Relaxed structures: Im-3m Nb(100) on Fd-3m LaRh2(100)

5 cells of Nb(100) on 2 of LaRh2(100), with [012] along [001]; the film is strained by +3.5% and +3.5% in the plane and −3.6% along its normal. The learned potential PET-MAD placed the film on the substrate, for up to three pairs of terminations. DFT then relaxed up to 6 Å on each side of the interface, with the rest of the substrate held and the rest of the film rigid, and the same atoms of each slab alone.

The interface (La14Nb35Rh28), relaxed in r2SCAN+rVV10:
77
Lattice="5.3938 5.3938 0 -5.3938 5.3938 0 0 0 38.4" pbc="T T F"
La -0.006 2.683 7.625
La -0.006 8.077 7.625
Rh -2.695 4.1 8.493
Rh 2.699 4.1 8.493
Rh -2.698 6.669 8.502
Rh 2.696 6.669 8.502
La -0.004 5.382 9.492
La -0.004 10.775 9.492
Rh -1.351 2.69 10.312
Rh 1.351 2.692 10.31
Rh -1.351 8.084 10.312
Rh 1.351 8.086 10.31
La -2.699 5.392 11.342
La 2.695 5.392 11.342
Rh 0.001 1.346 12.24
Rh 0.001 4.036 12.245
Rh 0.001 6.74 12.24
Rh 0.001 9.43 12.245
La -2.697 2.697 13.209
La 2.697 2.697 13.209
Rh -4.045 5.394 14.162
Rh -1.349 5.394 14.162
Rh 1.349 5.394 14.162
Rh 4.045 5.394 14.162
La 0.029 2.736 15.13
La -0.002 8.03 15.054
Rh -2.657 4.036 16.022
Rh 2.731 6.745 16.047
Rh 2.644 4.003 16.112
Rh -2.723 6.717 16.102
La -5.357 5.405 16.876
La -0.141 5.348 17.136
Rh 1.303 8.111 17.775
Rh -1.274 8.006 17.88
Rh -1.391 2.803 18.025
Rh 1.347 2.526 18.233
La 2.741 5.377 18.678
La -2.963 5.222 19.06
Rh -0.517 1.122 19.998
Rh -0.043 4.016 20.137
Rh 0.909 7.357 20.185
Rh -1.996 8.233 20.292
Nb -2.129 2.905 21.277
Nb 0.051 9.53 21.323
Nb 1.277 1.995 21.444
Nb 2.177 5.149 21.542
Nb -0.952 6.177 21.466
Nb -3.17 5.121 22.908
Nb 4.378 6.256 22.951
Nb 0.067 4.034 23.055
Nb 1.149 7.302 23.051
Nb -2.031 8.407 23.12
Nb -2.087 2.98 24.548
Nb 1.159 1.887 24.597
Nb 2.241 5.155 24.63
Nb -1.011 6.2 24.605
Nb 0.093 9.478 24.555
Nb 0.082 4.062 26.147
Nb -3.154 5.14 26.147
Nb 4.397 6.219 26.147
Nb 1.161 7.298 26.147
Nb -2.076 8.377 26.147
Nb 1.162 1.905 27.748
Nb -2.074 2.984 27.748
Nb 2.241 5.141 27.748
Nb -0.996 6.22 27.748
Nb 0.083 9.456 27.748
Nb 0.08 4.059 29.379
Nb -3.156 5.137 29.379
Nb 4.395 6.216 29.379
Nb 1.159 7.295 29.379
Nb -2.078 8.374 29.379
Nb 1.157 1.895 30.755
Nb -2.079 2.974 30.755
Nb 2.236 5.131 30.755
Nb -1.001 6.21 30.755
Nb 0.078 9.446 30.755

The strained slab of Im-3m Nb(100) alone (Nb35), relaxed in r2SCAN+rVV10:
35
Lattice="5.3938 5.3938 0 -5.3938 5.3938 0 0 0 22.4" pbc="T T F"
Nb 1.145 1.887 6.655
Nb -2.09 2.965 6.655
Nb 2.224 5.123 6.655
Nb -1.012 6.202 6.655
Nb 0.066 9.438 6.655
Nb 0.067 4.044 8.01
Nb -3.169 5.122 8.009
Nb 4.382 6.201 8.009
Nb 1.146 7.28 8.01
Nb -2.09 8.359 8.01
Nb 1.146 1.886 9.63
Nb -2.09 2.965 9.63
Nb 2.225 5.123 9.63
Nb -1.011 6.202 9.63
Nb 0.068 9.438 9.63
Nb 0.068 4.045 11.197
Nb -3.168 5.123 11.197
Nb 4.383 6.202 11.197
Nb 1.147 7.281 11.197
Nb -2.09 8.36 11.197
Nb 1.148 1.888 12.798
Nb -2.088 2.967 12.798
Nb 2.227 5.124 12.798
Nb -1.009 6.203 12.798
Nb 0.069 9.44 12.798
Nb 0.066 4.042 14.429
Nb -3.17 5.12 14.429
Nb 4.381 6.199 14.429
Nb 1.145 7.278 14.429
Nb -2.091 8.357 14.429
Nb 1.143 1.878 15.805
Nb -2.093 2.957 15.805
Nb 2.222 5.114 15.805
Nb -1.014 6.193 15.805
Nb 0.064 9.429 15.805

The interface (La14Nb35Rh28), relaxed in r2SCAN+rVV10:
77
Lattice="5.3938 5.3938 0 -5.3938 5.3938 0 0 0 38.4" pbc="T T F"
Rh -2.634 6.378 7.63
Rh 2.76 6.378 7.63
La -0.031 0.094 7.921
La -0.031 5.488 7.921
Rh 1.351 2.643 9.161
Rh -1.355 2.663 9.181
Rh 1.351 8.037 9.161
Rh -1.355 8.057 9.181
La -2.712 5.227 10.057
La 2.682 5.227 10.057
Rh -0.004 1.339 10.987
Rh 0.004 4.075 10.971
Rh -0.004 6.732 10.987
Rh 0.004 9.469 10.971
La -2.701 7.997 11.959
La 2.693 7.997 11.959
Rh -4.045 5.394 12.926
Rh -1.349 5.394 12.926
Rh 1.349 5.394 12.926
Rh 4.045 5.394 12.926
La 0 2.697 13.879
La 0 8.091 13.879
Rh -2.697 4.045 14.833
Rh 2.697 4.045 14.833
Rh -2.697 6.742 14.833
Rh 2.697 6.742 14.833
La -0.002 5.393 15.743
La 0 10.786 15.742
Rh -1.319 2.71 16.73
Rh 1.323 2.726 16.721
Rh -1.323 8.06 16.724
Rh 1.319 8.075 16.734
La 2.67 5.349 17.563
La -2.671 5.444 17.566
Rh 0.006 1.353 18.655
Rh -0.006 9.431 18.663
Rh 0.04 4.028 18.976
Rh -0.041 6.753 18.98
La -2.701 2.701 19.191
La -2.692 8.091 19.373
Rh -3.921 5.363 20.544
Rh 3.923 5.43 20.532
Nb 1.388 5.21 21.095
Nb -1.379 5.572 21.105
Nb 0.152 2.317 21.151
Nb -0.155 8.472 21.174
Nb 2.706 8.075 21.944
Nb -2.685 8.064 22.745
Nb -0.524 3.852 23.139
Nb -3.805 4.932 23.08
Nb 3.837 5.817 23.074
Nb 0.553 6.9 23.136
Nb 0.601 1.623 24.578
Nb 1.67 4.821 24.567
Nb -1.636 5.93 24.569
Nb -0.566 9.127 24.58
Nb 2.715 8.07 24.772
Nb -0.52 3.757 26.176
Nb -3.756 4.836 26.176
Nb 3.795 5.915 26.176
Nb 0.559 6.994 26.176
Nb -2.678 8.072 26.176
Nb 0.56 1.601 27.777
Nb -2.676 2.679 27.777
Nb 1.639 4.837 27.777
Nb -1.597 5.916 27.777
Nb -0.519 9.152 27.777
Nb -0.522 3.754 29.407
Nb -3.758 4.833 29.407
Nb 3.793 5.912 29.407
Nb 0.557 6.991 29.407
Nb -2.679 8.069 29.407
Nb 0.555 1.59 30.783
Nb 1.634 4.827 30.783
Nb -1.602 5.906 30.783
Nb 2.713 8.063 30.783
Nb -0.524 9.142 30.783

The interface (La14Nb35Rh28), relaxed in r2SCAN+rVV10:
77
Lattice="5.3938 5.3938 0 -5.3938 5.3938 0 0 0 36" pbc="T T F"
Rh -2.697 4.061 6.516
Rh 2.697 4.061 6.516
Rh -2.696 6.709 6.521
Rh 2.698 6.709 6.521
La -0.008 5.398 6.898
La 5.386 5.398 6.898
Rh -1.293 2.695 8.227
Rh 1.292 2.694 8.225
Rh -1.293 8.089 8.227
Rh 1.292 8.088 8.225
La -2.702 5.391 9.113
La 2.692 5.391 9.113
Rh -0.003 1.316 10.094
Rh 0 4.071 10.098
Rh -0.003 6.71 10.094
Rh 0 9.465 10.098
La 2.695 2.696 11.018
La 2.695 8.09 11.018
Rh -4.045 5.394 12.03
Rh -1.349 5.394 12.03
Rh 1.349 5.394 12.03
Rh 4.045 5.394 12.03
La 0 2.697 12.983
La 0 8.091 12.983
Rh -2.704 4.039 13.944
Rh 2.715 4.046 13.941
Rh -2.714 6.743 13.942
Rh 2.704 6.75 13.945
La -0.001 0.001 14.798
La 0.001 5.395 14.829
Rh 1.328 2.747 15.838
Rh -1.326 8.043 15.838
Rh -1.34 2.729 15.87
Rh 1.342 8.061 15.871
La -2.783 5.365 16.695
La 2.783 5.427 16.698
Rh 0 1.374 17.808
Rh 0.019 4.09 17.798
Rh -0.015 6.702 17.8
Rh 0.002 9.418 17.808
La -2.695 8.092 18.404
La -2.695 2.703 18.65
Nb -1.672 4.999 20.036
Nb 1.68 5.797 20.036
Nb 0.004 0.004 20.062
Nb 0.544 3.141 20.167
Nb -0.536 7.655 20.168
Nb -1.232 2.068 21.677
Nb 3.21 4.229 21.66
Nb -3.201 6.566 21.66
Nb 1.241 8.726 21.678
Nb 0.004 5.397 21.942
Nb 1.109 3.154 23.316
Nb -2.199 4.318 23.293
Nb -5.389 5.397 23.274
Nb 2.209 6.476 23.293
Nb -1.099 7.64 23.316
Nb -1.073 2.161 24.861
Nb 3.242 4.319 24.861
Nb 0.005 5.398 24.861
Nb -3.231 6.476 24.861
Nb 1.084 8.634 24.861
Nb 1.086 3.241 26.463
Nb -2.151 4.32 26.463
Nb -5.387 5.399 26.463
Nb 2.164 6.477 26.463
Nb -1.072 7.556 26.463
Nb -1.075 2.158 28.093
Nb 3.24 4.316 28.093
Nb 0.003 5.395 28.093
Nb -3.233 6.473 28.093
Nb 1.082 8.631 28.093
Nb 1.08 3.231 29.469
Nb -2.156 4.309 29.469
Nb 2.159 6.467 29.469
Nb -1.077 7.546 29.469
Nb 0.002 10.782 29.469
